Relaxed structures from a DFT study of these cases:
- MoOF4 adsorbed on Cu2O(100) with 5.6 bridging OH per nm² (a model of copper's native oxide)
- the reaction O-H* + MoOF4 → O-MoOF3* + HF on Cu2O(100) with 5.6 bridging OH per nm² (a model of copper's native oxide)
- the reaction MoOF4 → MoOF3* + F* on Cu2O(100) with 5.6 bridging OH per nm² (a model of copper's native oxide)
- the reaction O-H* + MoOF4 → O-MoF4(OH)* on Cu2O(100) with 5.6 bridging OH per nm² (a model of copper's native oxide)

They can include metastable forms and reference structures, such as a clean host or a free molecule. Learned potentials proposed many of the starting structures, and made any amorphous part.

A slab (Cu64F4H16MoO41), relaxed in r2SCAN+rVV10 with the first 56 atoms held:
126
Lattice="11.9648 0 0 0 11.9648 0 0 0 27.5" pbc="T T F"
H 2.984 0.804 6.008
H 8.967 0.816 6.012
H 5.975 3.802 6.002
H 11.955 3.81 6.005
H 2.991 6.791 6.003
H 8.97 6.787 6
H -0.001 9.783 6.015
H 5.982 9.79 6.003
O 5.976 2.989 6.521
O 11.957 2.994 6.521
O 2.989 5.976 6.522
O 8.971 5.975 6.521
O 5.98 8.975 6.521
O 11.962 8.967 6.53
O 2.984 11.954 6.526
O 8.966 11.963 6.525
Cu 1.565 0.014 7.71
Cu 4.402 0.014 7.711
Cu 7.549 0.019 7.712
Cu 10.384 0.017 7.71
Cu 1.411 3.013 7.706
Cu 4.558 3.011 7.706
Cu 7.394 3.013 7.707
Cu 10.54 3.014 7.707
Cu 1.57 6.001 7.706
Cu 4.406 5.999 7.708
Cu 7.552 5.999 7.706
Cu 10.388 6.001 7.708
Cu 1.416 8.988 7.714
Cu 4.563 8.997 7.706
Cu 7.397 8.995 7.708
Cu 10.542 8.988 7.713
O 5.975 0.001 8.656
O 2.984 2.988 8.651
O 8.967 2.99 8.653
O 5.98 5.982 8.652
O 11.962 5.983 8.652
O 2.992 8.972 8.655
O 8.968 8.971 8.656
O 11.957 11.963 8.655
Cu 2.983 1.487 9.714
Cu 5.978 1.505 9.71
Cu 8.969 1.488 9.714
Cu 11.958 1.503 9.708
Cu 2.985 4.491 9.708
Cu 5.98 4.481 9.716
Cu 8.97 4.493 9.71
Cu 11.96 4.482 9.714
Cu 2.989 7.469 9.715
Cu 5.978 7.486 9.708
Cu 8.969 7.469 9.718
Cu 11.961 7.485 9.71
Cu 2.986 10.476 9.71
Cu 5.977 10.464 9.718
Cu 8.969 10.476 9.71
Cu 11.958 10.46 9.715
O 5.953 2.99 10.788
O 11.961 2.989 10.789
O 2.99 5.977 10.789
O 8.98 5.978 10.791
O 5.953 8.971 10.787
O 11.961 8.971 10.793
O 2.981 11.962 10.79
O 9.01 11.962 10.788
Cu 4.499 11.959 11.832
Cu 1.478 2.974 11.875
Cu 4.468 2.975 11.874
Cu 7.442 2.991 11.865
Cu 10.466 3.004 11.859
Cu 1.501 5.976 11.866
Cu 4.474 5.974 11.877
Cu 7.488 5.975 11.862
Cu 10.47 5.976 11.866
Cu 10.464 8.95 11.861
Cu 1.478 8.978 11.879
Cu 4.469 8.979 11.875
Cu 7.44 8.963 11.865
Cu 1.513 11.959 11.895
Cu 7.518 11.959 11.855
Cu 10.493 11.959 11.875
O 2.971 2.971 12.941
O 8.953 3.014 12.908
O 0.002 5.977 12.928
O 5.988 5.974 12.922
O 8.951 8.938 12.909
O 2.972 8.98 12.942
O 6.007 11.957 12.881
O 0.016 11.958 12.959
Cu 9.018 1.425 13.821
Cu 5.951 1.584 13.825
Cu 5.951 10.366 13.825
Cu 9.02 10.529 13.821
Cu 3.124 1.418 13.904
Cu 11.952 1.558 13.91
Cu 5.99 4.43 13.907
Cu 11.96 4.415 13.889
Cu 2.945 4.538 13.89
Cu 9.005 4.565 13.889
Cu 2.946 7.413 13.891
Cu 9.004 7.387 13.89
Cu 5.99 7.517 13.906
Cu 11.955 7.538 13.89
Cu 11.948 10.393 13.911
Cu 3.124 10.533 13.905
O 5.877 2.99 15.026
O 2.836 5.975 15.032
O 5.877 8.958 15.024
O 9.088 11.959 15.034
O 0.063 2.991 15.055
O 9.129 5.976 15.073
O 0.055 8.961 15.057
O 3.203 11.958 15.061
H 9.973 11.961 15.432
H 6.609 9.068 15.65
H 4.033 11.958 15.558
H 6.608 2.88 15.653
H 11.303 3.012 15.69
H 3.545 5.974 15.685
H 8.395 5.975 15.698
H 11.291 8.94 15.688
F 6.359 11.95 15.702
F 7.906 1.855 16.665
F 7.916 10.084 16.656
Mo 7.751 11.951 17.023
F 9.532 11.955 17.617
O 6.877 11.945 18.429

A slab (Cu64F4H16MoO41), relaxed in r2SCAN+rVV10 with the first 56 atoms held:
126
Lattice="11.9648 0 0 0 11.9648 0 0 0 27.5" pbc="T T F"
H 2.984 0.804 6.008
H 8.967 0.816 6.012
H 5.975 3.802 6.002
H 11.955 3.81 6.005
H 2.991 6.791 6.003
H 8.97 6.787 6
H -0.001 9.783 6.015
H 5.982 9.79 6.003
O 5.976 2.989 6.521
O 11.957 2.994 6.521
O 2.989 5.976 6.522
O 8.971 5.975 6.521
O 5.98 8.975 6.521
O 11.962 8.967 6.53
O 2.984 11.954 6.526
O 8.966 11.963 6.525
Cu 1.565 0.014 7.71
Cu 4.402 0.014 7.711
Cu 7.549 0.019 7.712
Cu 10.384 0.017 7.71
Cu 1.411 3.013 7.706
Cu 4.558 3.011 7.706
Cu 7.394 3.013 7.707
Cu 10.54 3.014 7.707
Cu 1.57 6.001 7.706
Cu 4.406 5.999 7.708
Cu 7.552 5.999 7.706
Cu 10.388 6.001 7.708
Cu 1.416 8.988 7.714
Cu 4.563 8.997 7.706
Cu 7.397 8.995 7.708
Cu 10.542 8.988 7.713
O 5.975 0.001 8.656
O 2.984 2.988 8.651
O 8.967 2.99 8.653
O 5.98 5.982 8.652
O 11.962 5.983 8.652
O 2.992 8.972 8.655
O 8.968 8.971 8.656
O 11.957 11.963 8.655
Cu 2.983 1.487 9.714
Cu 5.978 1.505 9.71
Cu 8.969 1.488 9.714
Cu 11.958 1.503 9.708
Cu 2.985 4.491 9.708
Cu 5.98 4.481 9.716
Cu 8.97 4.493 9.71
Cu 11.96 4.482 9.714
Cu 2.989 7.469 9.715
Cu 5.978 7.486 9.708
Cu 8.969 7.469 9.718
Cu 11.961 7.485 9.71
Cu 2.986 10.476 9.71
Cu 5.977 10.464 9.718
Cu 8.969 10.476 9.71
Cu 11.958 10.46 9.715
O 5.966 2.99 10.792
O 11.948 2.99 10.787
O 3.019 5.977 10.789
O 8.972 5.978 10.791
O 5.966 8.971 10.791
O 11.946 8.97 10.791
O 3.001 11.962 10.788
O 8.966 11.962 10.79
Cu 10.486 5.978 11.835
Cu 1.466 2.995 11.875
Cu 4.475 2.985 11.866
Cu 7.454 2.993 11.87
Cu 10.456 2.993 11.866
Cu 1.531 5.977 11.863
Cu 4.494 5.976 11.884
Cu 7.493 5.977 11.88
Cu 1.466 8.96 11.877
Cu 4.475 8.97 11.866
Cu 7.452 8.962 11.872
Cu 10.454 8.961 11.869
Cu 1.508 11.959 11.855
Cu 4.482 11.96 11.877
Cu 7.479 11.959 11.869
Cu 10.459 11.959 11.863
O 2.976 2.991 12.926
O 8.954 2.989 12.929
O 0.022 5.979 12.894
O 5.997 5.978 12.945
O 2.976 8.963 12.927
O 8.951 8.966 12.931
O 0.007 11.958 12.907
O 5.984 11.96 12.936
Cu 11.909 4.384 13.831
Cu 11.907 7.573 13.833
Cu 2.946 1.426 13.886
Cu 8.953 1.42 13.881
Cu 11.934 1.539 13.889
Cu 5.96 1.563 13.886
Cu 5.964 4.412 13.893
Cu 2.986 4.564 13.869
Cu 9.074 4.552 13.883
Cu 2.987 7.39 13.87
Cu 9.073 7.402 13.885
Cu 5.959 7.545 13.893
Cu 5.955 10.392 13.887
Cu 11.933 10.414 13.892
Cu 2.947 10.528 13.886
Cu 8.952 10.535 13.882
O 11.783 2.971 15.017
O 9.136 5.976 15.049
O 11.782 8.984 15.021
O 2.83 11.96 15.039
O 5.864 2.987 15.054
O 3.014 5.977 15.105
O 5.855 8.969 15.055
O 8.886 11.96 15.052
H 3.883 5.976 15.535
H 9.976 5.976 15.53
H 9.659 11.96 15.631
H 6.604 2.988 15.673
H 0.533 3.058 15.667
F 0.253 5.977 15.726
H 0.532 8.897 15.671
H 6.593 8.968 15.676
H 3.544 11.96 15.687
F 1.782 4.118 16.709
F 1.782 7.836 16.709
Mo 1.624 5.977 17.069
F 3.382 5.977 17.711
O 0.716 5.977 18.454

A slab (Cu64F4H16MoO41), relaxed in r2SCAN+rVV10 with the first 56 atoms held:
126
Lattice="11.9648 0 0 0 11.9648 0 0 0 27.5" pbc="T T F"
H 2.984 0.804 6.008
H 8.967 0.816 6.012
H 5.975 3.802 6.002
H 11.955 3.81 6.005
H 2.991 6.791 6.003
H 8.97 6.787 6
H -0.001 9.783 6.015
H 5.982 9.79 6.003
O 5.976 2.989 6.521
O 11.957 2.994 6.521
O 2.989 5.976 6.522
O 8.971 5.975 6.521
O 5.98 8.975 6.521
O 11.962 8.967 6.53
O 2.984 11.954 6.526
O 8.966 11.963 6.525
Cu 1.565 0.014 7.71
Cu 4.402 0.014 7.711
Cu 7.549 0.019 7.712
Cu 10.384 0.017 7.71
Cu 1.411 3.013 7.706
Cu 4.558 3.011 7.706
Cu 7.394 3.013 7.707
Cu 10.54 3.014 7.707
Cu 1.57 6.001 7.706
Cu 4.406 5.999 7.708
Cu 7.552 5.999 7.706
Cu 10.388 6.001 7.708
Cu 1.416 8.988 7.714
Cu 4.563 8.997 7.706
Cu 7.397 8.995 7.708
Cu 10.542 8.988 7.713
O 5.975 0.001 8.656
O 2.984 2.988 8.651
O 8.967 2.99 8.653
O 5.98 5.982 8.652
O 11.962 5.983 8.652
O 2.992 8.972 8.655
O 8.968 8.971 8.656
O 11.957 11.963 8.655
Cu 2.983 1.487 9.714
Cu 5.978 1.505 9.71
Cu 8.969 1.488 9.714
Cu 11.958 1.503 9.708
Cu 2.985 4.491 9.708
Cu 5.98 4.481 9.716
Cu 8.97 4.493 9.71
Cu 11.96 4.482 9.714
Cu 2.989 7.469 9.715
Cu 5.978 7.486 9.708
Cu 8.969 7.469 9.718
Cu 11.961 7.485 9.71
Cu 2.986 10.476 9.71
Cu 5.977 10.464 9.718
Cu 8.969 10.476 9.71
Cu 11.958 10.46 9.715
O 5.992 2.99 10.789
O 11.958 2.99 10.788
O 2.979 5.977 10.787
O 8.959 5.978 10.793
O 6.01 8.971 10.79
O 11.958 8.97 10.79
O 2.974 11.962 10.79
O 8.958 11.962 10.791
Cu 1.509 8.968 11.832
Cu 1.486 2.983 11.861
Cu 4.498 2.983 11.855
Cu 7.472 2.986 11.877
Cu 10.471 2.986 11.868
Cu 1.487 5.981 11.865
Cu 4.461 5.984 11.877
Cu 7.469 5.974 11.869
Cu 10.448 5.98 11.87
Cu 4.52 8.967 11.862
Cu 7.484 8.966 11.888
Cu 10.481 8.966 11.882
Cu 4.458 11.95 11.876
Cu 1.483 11.951 11.869
Cu 7.468 11.96 11.867
Cu 10.445 11.953 11.871
O 2.998 2.978 12.908
O 8.975 2.984 12.934
O 5.97 5.982 12.929
O 11.949 5.975 12.927
O 3.01 8.965 12.89
O 8.987 8.965 12.95
O 5.969 11.951 12.927
O 11.944 11.955 12.93
Cu 2.933 7.369 13.825
Cu 2.93 10.556 13.833
Cu 2.957 1.433 13.891
Cu 8.96 1.418 13.887
Cu 5.939 1.551 13.885
Cu 11.945 1.559 13.882
Cu 5.938 4.416 13.886
Cu 11.947 4.407 13.88
Cu 2.964 4.525 13.888
Cu 8.961 4.55 13.887
Cu 8.967 7.397 13.897
Cu 0.094 7.539 13.882
Cu 5.988 7.556 13.87
Cu 0.092 10.39 13.883
Cu 5.988 10.38 13.871
Cu 8.964 10.534 13.895
O 2.805 0.003 15.021
O 5.823 2.983 15.037
O 2.813 5.958 15.014
O 0.149 8.964 15.049
O 11.881 2.984 15.053
O 8.876 5.972 15.058
O 6.015 8.968 15.106
O 8.871 11.96 15.055
H 0.986 8.964 15.535
H 6.883 8.968 15.54
H 0.69 2.984 15.63
H 6.536 2.983 15.686
H 3.528 6.048 15.663
H 9.623 5.972 15.669
F 3.25 8.964 15.718
H 3.52 11.88 15.67
H 9.614 11.959 15.67
F 4.778 7.106 16.704
F 4.775 10.825 16.706
Mo 4.618 8.965 17.064
F 6.374 8.965 17.712
O 3.707 8.963 18.447

A slab (Cu64F4H16MoO41), relaxed in r2SCAN+rVV10 with the first 56 atoms held:
126
Lattice="11.9648 0 0 0 11.9648 0 0 0 27.5" pbc="T T F"
H 2.984 0.804 6.008
H 8.967 0.816 6.012
H 5.975 3.802 6.002
H 11.955 3.81 6.005
H 2.991 6.791 6.003
H 8.97 6.787 6
H -0.001 9.783 6.015
H 5.982 9.79 6.003
O 5.976 2.989 6.521
O 11.957 2.994 6.521
O 2.989 5.976 6.522
O 8.971 5.975 6.521
O 5.98 8.975 6.521
O 11.962 8.967 6.53
O 2.984 11.954 6.526
O 8.966 11.963 6.525
Cu 1.565 0.014 7.71
Cu 4.402 0.014 7.711
Cu 7.549 0.019 7.712
Cu 10.384 0.017 7.71
Cu 1.411 3.013 7.706
Cu 4.558 3.011 7.706
Cu 7.394 3.013 7.707
Cu 10.54 3.014 7.707
Cu 1.57 6.001 7.706
Cu 4.406 5.999 7.708
Cu 7.552 5.999 7.706
Cu 10.388 6.001 7.708
Cu 1.416 8.988 7.714
Cu 4.563 8.997 7.706
Cu 7.397 8.995 7.708
Cu 10.542 8.988 7.713
O 5.975 0.001 8.656
O 2.984 2.988 8.651
O 8.967 2.99 8.653
O 5.98 5.982 8.652
O 11.962 5.983 8.652
O 2.992 8.972 8.655
O 8.968 8.971 8.656
O 11.957 11.963 8.655
Cu 2.983 1.487 9.714
Cu 5.978 1.505 9.71
Cu 8.969 1.488 9.714
Cu 11.958 1.503 9.708
Cu 2.985 4.491 9.708
Cu 5.98 4.481 9.716
Cu 8.97 4.493 9.71
Cu 11.96 4.482 9.714
Cu 2.989 7.469 9.715
Cu 5.978 7.486 9.708
Cu 8.969 7.469 9.718
Cu 11.961 7.485 9.71
Cu 2.986 10.476 9.71
Cu 5.977 10.464 9.718
Cu 8.969 10.476 9.71
Cu 11.958 10.46 9.715
O 5.978 2.99 10.788
O 11.927 2.99 10.789
O 3.008 5.976 10.786
O 8.969 5.977 10.793
O 5.959 8.971 10.792
O 11.956 8.97 10.792
O 3.005 11.963 10.788
O 8.968 11.963 10.791
Cu 4.466 2.983 11.832
Cu 1.454 2.982 11.862
Cu 7.45 2.983 11.885
Cu 10.432 2.983 11.861
Cu 1.523 5.974 11.868
Cu 4.485 5.967 11.884
Cu 7.482 5.979 11.87
Cu 10.466 5.998 11.857
Cu 1.48 8.963 11.868
Cu 4.476 8.963 11.881
Cu 7.449 8.965 11.87
Cu 10.463 8.964 11.866
Cu 10.464 11.931 11.856
Cu 1.52 11.954 11.87
Cu 4.483 11.961 11.884
Cu 7.482 11.95 11.869
O 2.97 2.978 12.886
O 0.01 6.005 12.909
O 5.991 5.987 12.938
O 2.973 8.956 12.939
O 8.959 8.961 12.921
O 0.007 11.917 12.91
O 5.99 11.936 12.936
O 8.946 2.979 12.951
Cu 11.832 1.547 13.804
Cu 11.838 4.412 13.807
Cu 3.005 1.4 13.85
Cu 8.946 1.4 13.891
Cu 5.888 1.535 13.884
Cu 5.889 4.423 13.885
Cu 3.003 4.554 13.853
Cu 8.943 4.557 13.892
Cu 2.948 7.408 13.919
Cu 8.955 7.399 13.882
Cu 5.95 7.542 13.905
Cu 11.94 7.555 13.895
Cu 5.949 10.382 13.904
Cu 11.938 10.366 13.894
Cu 2.949 10.506 13.917
Cu 8.957 10.524 13.881
O 5.709 2.979 15.005
O 11.691 2.979 15.01
O 3.038 5.967 15.039
O 3.039 11.949 15.034
O 8.887 5.981 15.062
O 5.826 8.962 15.067
O 11.824 8.96 15.086
O 8.892 11.941 15.061
H 10.79 2.981 15.367
H 2.296 0.089 15.648
F 2.386 2.968 15.611
H 6.345 2.978 15.729
H 2.296 5.863 15.653
H 9.649 5.992 15.654
H 0.609 8.961 15.694
H 6.54 8.963 15.715
H 9.655 11.93 15.652
F 0.892 1.099 16.625
F 0.899 4.841 16.64
Mo 1.062 2.968 16.975
F 11.255 2.968 17.601
O 1.973 2.963 18.359

A slab (Cu64F4H16MoO41), relaxed in r2SCAN+rVV10 with the first 56 atoms held:
126
Lattice="11.9648 0 0 0 11.9648 0 0 0 27.5" pbc="T T F"
H 2.984 0.804 6.008
H 8.967 0.816 6.012
H 5.975 3.802 6.002
H 11.955 3.81 6.005
H 2.991 6.791 6.003
H 8.97 6.787 6
H -0.001 9.783 6.015
H 5.982 9.79 6.003
O 5.976 2.989 6.521
O 11.957 2.994 6.521
O 2.989 5.976 6.522
O 8.971 5.975 6.521
O 5.98 8.975 6.521
O 11.962 8.967 6.53
O 2.984 11.954 6.526
O 8.966 11.963 6.525
Cu 1.565 0.014 7.71
Cu 4.402 0.014 7.711
Cu 7.549 0.019 7.712
Cu 10.384 0.017 7.71
Cu 1.411 3.013 7.706
Cu 4.558 3.011 7.706
Cu 7.394 3.013 7.707
Cu 10.54 3.014 7.707
Cu 1.57 6.001 7.706
Cu 4.406 5.999 7.708
Cu 7.552 5.999 7.706
Cu 10.388 6.001 7.708
Cu 1.416 8.988 7.714
Cu 4.563 8.997 7.706
Cu 7.397 8.995 7.708
Cu 10.542 8.988 7.713
O 5.975 0.001 8.656
O 2.984 2.988 8.651
O 8.967 2.99 8.653
O 5.98 5.982 8.652
O 11.962 5.983 8.652
O 2.992 8.972 8.655
O 8.968 8.971 8.656
O 11.957 11.963 8.655
Cu 2.983 1.487 9.714
Cu 5.978 1.505 9.71
Cu 8.969 1.488 9.714
Cu 11.958 1.503 9.708
Cu 2.985 4.491 9.708
Cu 5.98 4.481 9.716
Cu 8.97 4.493 9.71
Cu 11.96 4.482 9.714
Cu 2.989 7.469 9.715
Cu 5.978 7.486 9.708
Cu 8.969 7.469 9.718
Cu 11.961 7.485 9.71
Cu 2.986 10.476 9.71
Cu 5.977 10.464 9.718
Cu 8.969 10.476 9.71
Cu 11.958 10.46 9.715
O 5.965 2.99 10.79
O 11.944 2.99 10.788
O 2.983 5.977 10.788
O 8.986 5.978 10.79
O 5.964 8.971 10.789
O 11.945 8.97 10.792
O 2.984 11.962 10.789
O 8.999 11.962 10.79
Cu 4.498 11.96 11.835
Cu 1.466 2.981 11.867
Cu 4.47 2.98 11.865
Cu 7.448 2.976 11.878
Cu 10.455 2.986 11.866
Cu 1.496 5.977 11.868
Cu 4.477 5.977 11.861
Cu 7.491 5.976 11.854
Cu 10.466 5.977 11.879
Cu 1.468 8.973 11.87
Cu 4.471 8.975 11.866
Cu 7.447 8.978 11.878
Cu 10.454 8.968 11.868
Cu 1.506 11.959 11.88
Cu 7.509 11.96 11.863
Cu 10.473 11.959 11.888
O 2.966 2.984 12.925
O 8.957 2.975 12.93
O 0.003 5.978 12.938
O 5.99 5.978 12.905
O 2.968 8.969 12.928
O 8.956 8.977 12.93
O 0.012 11.958 12.946
O 5.999 11.96 12.892
Cu 5.914 1.59 13.829
Cu 5.914 10.366 13.831
Cu 3.078 1.42 13.88
Cu 8.959 1.404 13.875
Cu 11.94 1.56 13.894
Cu 5.942 4.433 13.889
Cu 11.936 4.41 13.887
Cu 8.927 4.542 13.885
Cu 2.964 4.552 13.88
Cu 2.965 7.401 13.881
Cu 8.926 7.411 13.886
Cu 5.942 7.522 13.889
Cu 11.937 7.545 13.889
Cu 11.94 10.393 13.896
Cu 3.079 10.534 13.881
Cu 8.958 10.549 13.875
O 5.782 3.002 15.016
O 8.808 5.976 15.035
O 5.783 8.953 15.016
O 3.134 11.96 15.046
O 11.835 2.985 15.054
O 2.894 5.976 15.051
O 11.836 8.968 15.057
O 8.975 11.959 15.114
H 3.972 11.96 15.531
H 3.664 5.975 15.633
H 9.84 11.959 15.552
H 6.492 2.913 15.67
H 0.607 2.984 15.677
H 9.517 5.976 15.688
H 0.609 8.97 15.678
H 6.493 9.041 15.671
F 6.207 11.96 15.723
F 7.733 1.854 16.713
F 7.735 10.1 16.714
Mo 7.573 11.96 17.071
F 9.328 11.962 17.722
O 6.66 11.96 18.453

A slab (Cu64F4H16MoO41), relaxed in r2SCAN+rVV10 with the first 56 atoms held:
126
Lattice="11.9648 0 0 0 11.9648 0 0 0 27.5" pbc="T T F"
H 2.984 0.804 6.008
H 8.967 0.816 6.012
H 5.975 3.802 6.002
H 11.955 3.81 6.005
H 2.991 6.791 6.003
H 8.97 6.787 6
H -0.001 9.783 6.015
H 5.982 9.79 6.003
O 5.976 2.989 6.521
O 11.957 2.994 6.521
O 2.989 5.976 6.522
O 8.971 5.975 6.521
O 5.98 8.975 6.521
O 11.962 8.967 6.53
O 2.984 11.954 6.526
O 8.966 11.963 6.525
Cu 1.565 0.014 7.71
Cu 4.402 0.014 7.711
Cu 7.549 0.019 7.712
Cu 10.384 0.017 7.71
Cu 1.411 3.013 7.706
Cu 4.558 3.011 7.706
Cu 7.394 3.013 7.707
Cu 10.54 3.014 7.707
Cu 1.57 6.001 7.706
Cu 4.406 5.999 7.708
Cu 7.552 5.999 7.706
Cu 10.388 6.001 7.708
Cu 1.416 8.988 7.714
Cu 4.563 8.997 7.706
Cu 7.397 8.995 7.708
Cu 10.542 8.988 7.713
O 5.975 0.001 8.656
O 2.984 2.988 8.651
O 8.967 2.99 8.653
O 5.98 5.982 8.652
O 11.962 5.983 8.652
O 2.992 8.972 8.655
O 8.968 8.971 8.656
O 11.957 11.963 8.655
Cu 2.983 1.487 9.714
Cu 5.978 1.505 9.71
Cu 8.969 1.488 9.714
Cu 11.958 1.503 9.708
Cu 2.985 4.491 9.708
Cu 5.98 4.481 9.716
Cu 8.97 4.493 9.71
Cu 11.96 4.482 9.714
Cu 2.989 7.469 9.715
Cu 5.978 7.486 9.708
Cu 8.969 7.469 9.718
Cu 11.961 7.485 9.71
Cu 2.986 10.476 9.71
Cu 5.977 10.464 9.718
Cu 8.969 10.476 9.71
Cu 11.958 10.46 9.715
O 0.004 2.99 10.788
O 5.982 2.99 10.79
O 2.984 5.976 10.788
O 8.965 5.978 10.793
O 6.025 8.971 10.79
O 11.927 8.97 10.787
O 2.974 11.962 10.79
O 8.962 11.962 10.792
Cu 1.493 8.968 11.801
Cu 4.526 8.968 11.847
Cu 7.469 0 11.862
Cu 1.492 2.984 11.873
Cu 4.492 2.984 11.862
Cu 7.47 2.986 11.869
Cu 10.478 2.985 11.863
Cu 1.496 5.984 11.872
Cu 4.465 5.984 11.878
Cu 7.473 5.969 11.863
Cu 10.454 5.978 11.87
Cu 7.486 8.965 11.903
Cu 10.464 8.967 11.896
Cu 1.486 11.95 11.875
Cu 4.458 11.951 11.878
Cu 10.447 11.956 11.873
O 2.997 8.967 12.839
O 2.999 2.979 12.927
O 8.976 2.982 12.921
O 5.977 5.999 12.928
O 11.954 5.976 12.928
O 5.971 11.935 12.926
O 11.945 11.958 12.933
O 8.979 8.965 12.977
Cu 2.957 7.401 13.847
Cu 5.999 7.589 13.848
Cu 5.995 10.347 13.85
Cu 2.968 1.425 13.901
Cu 8.939 1.424 13.886
Cu 5.929 1.537 13.884
Cu 11.948 1.563 13.885
Cu 5.927 4.432 13.884
Cu 11.95 4.408 13.883
Cu 2.985 4.535 13.897
Cu 8.951 4.54 13.885
Cu 8.952 7.392 13.913
Cu 0.079 7.537 13.884
Cu 0.081 10.394 13.886
Cu 2.942 10.532 13.851
Cu 8.937 10.539 13.912
O 5.801 2.984 15.016
O 2.836 5.973 15.018
O 0.112 8.965 15.047
O 2.811 11.956 15.027
O 8.816 0.006 15.058
O 11.872 2.986 15.056
O 8.842 5.959 15.058
O 6.019 8.966 15.145
O 3.457 8.959 15.523
H 0.672 2.986 15.645
H 0.933 8.963 15.559
H 6.866 8.968 15.622
H 9.536 0.006 15.7
H 6.489 2.986 15.691
H 9.568 5.958 15.693
H 3.529 6.056 15.693
H 3.505 11.877 15.701
F 4.727 7.066 16.843
Mo 4.595 8.968 16.812
F 4.726 10.87 16.818
F 6.355 8.974 17.565
F 3.543 8.976 18.32

A slab (Cu64F4H16MoO41), relaxed in r2SCAN+rVV10 with the first 56 atoms held:
126
Lattice="11.9648 0 0 0 11.9648 0 0 0 27.5" pbc="T T F"
H 2.984 0.804 6.008
H 8.967 0.816 6.012
H 5.975 3.802 6.002
H 11.955 3.81 6.005
H 2.991 6.791 6.003
H 8.97 6.787 6
H -0.001 9.783 6.015
H 5.982 9.79 6.003
O 5.976 2.989 6.521
O 11.957 2.994 6.521
O 2.989 5.976 6.522
O 8.971 5.975 6.521
O 5.98 8.975 6.521
O 11.962 8.967 6.53
O 2.984 11.954 6.526
O 8.966 11.963 6.525
Cu 1.565 0.014 7.71
Cu 4.402 0.014 7.711
Cu 7.549 0.019 7.712
Cu 10.384 0.017 7.71
Cu 1.411 3.013 7.706
Cu 4.558 3.011 7.706
Cu 7.394 3.013 7.707
Cu 10.54 3.014 7.707
Cu 1.57 6.001 7.706
Cu 4.406 5.999 7.708
Cu 7.552 5.999 7.706
Cu 10.388 6.001 7.708
Cu 1.416 8.988 7.714
Cu 4.563 8.997 7.706
Cu 7.397 8.995 7.708
Cu 10.542 8.988 7.713
O 5.975 0.001 8.656
O 2.984 2.988 8.651
O 8.967 2.99 8.653
O 5.98 5.982 8.652
O 11.962 5.983 8.652
O 2.992 8.972 8.655
O 8.968 8.971 8.656
O 11.957 11.963 8.655
Cu 2.983 1.487 9.714
Cu 5.978 1.505 9.71
Cu 8.969 1.488 9.714
Cu 11.958 1.503 9.708
Cu 2.985 4.491 9.708
Cu 5.98 4.481 9.716
Cu 8.97 4.493 9.71
Cu 11.96 4.482 9.714
Cu 2.989 7.469 9.715
Cu 5.978 7.486 9.708
Cu 8.969 7.469 9.718
Cu 11.961 7.485 9.71
Cu 2.986 10.476 9.71
Cu 5.977 10.464 9.718
Cu 8.969 10.476 9.71
Cu 11.958 10.46 9.715
O 5.964 2.99 10.79
O 11.946 2.99 10.788
O 2.994 5.977 10.789
O 8.981 5.978 10.791
O 5.964 8.97 10.789
O 11.944 8.97 10.792
O 2.968 11.962 10.788
O 9.015 11.962 10.787
Cu 4.49 11.959 11.819
Cu 7.512 11.959 11.837
Cu 1.466 2.981 11.87
Cu 4.467 2.979 11.863
Cu 7.447 2.98 11.879
Cu 10.458 2.99 11.866
Cu 1.503 5.976 11.863
Cu 4.483 5.976 11.87
Cu 7.488 5.976 11.86
Cu 10.464 5.976 11.875
Cu 1.466 8.973 11.872
Cu 4.468 8.974 11.863
Cu 7.446 8.973 11.88
Cu 10.455 8.963 11.87
Cu 1.499 11.959 11.888
Cu 10.483 11.96 11.891
O 2.965 2.986 12.928
O 8.96 2.995 12.926
O 0.007 5.977 12.927
O 5.993 5.978 12.921
O 2.966 8.965 12.927
O 8.957 8.957 12.93
O 6.001 11.959 12.858
O 0.012 11.959 12.964
Cu 5.895 1.572 13.821
Cu 5.893 10.382 13.821
Cu 3.086 1.424 13.884
Cu 8.935 1.436 13.884
Cu 11.929 1.562 13.908
Cu 5.94 4.434 13.904
Cu 11.934 4.419 13.89
Cu 2.957 4.549 13.887
Cu 8.917 4.546 13.904
Cu 2.958 7.402 13.887
Cu 8.915 7.406 13.906
Cu 5.938 7.522 13.904
Cu 11.935 7.534 13.89
Cu 11.929 10.392 13.909
Cu 3.086 10.527 13.884
Cu 8.933 10.517 13.886
O 5.748 2.988 14.997
O 5.745 8.966 14.998
O 3.154 11.958 15.036
O 11.814 2.996 15.051
O 2.876 5.975 15.053
O 8.773 5.975 15.051
O 11.814 8.957 15.052
O 8.897 11.96 15.057
H 4 11.957 15.512
H 9.697 11.959 15.606
H 6.432 2.854 15.676
H 0.557 2.993 15.706
H 3.632 5.975 15.653
H 9.448 5.975 15.74
H 0.558 8.96 15.706
H 6.43 9.1 15.677
F 6.039 11.957 15.698
F 7.628 1.867 16.65
F 7.629 10.085 16.652
Mo 7.44 11.959 17.069
F 9.25 11.956 17.635
O 6.566 11.956 18.473
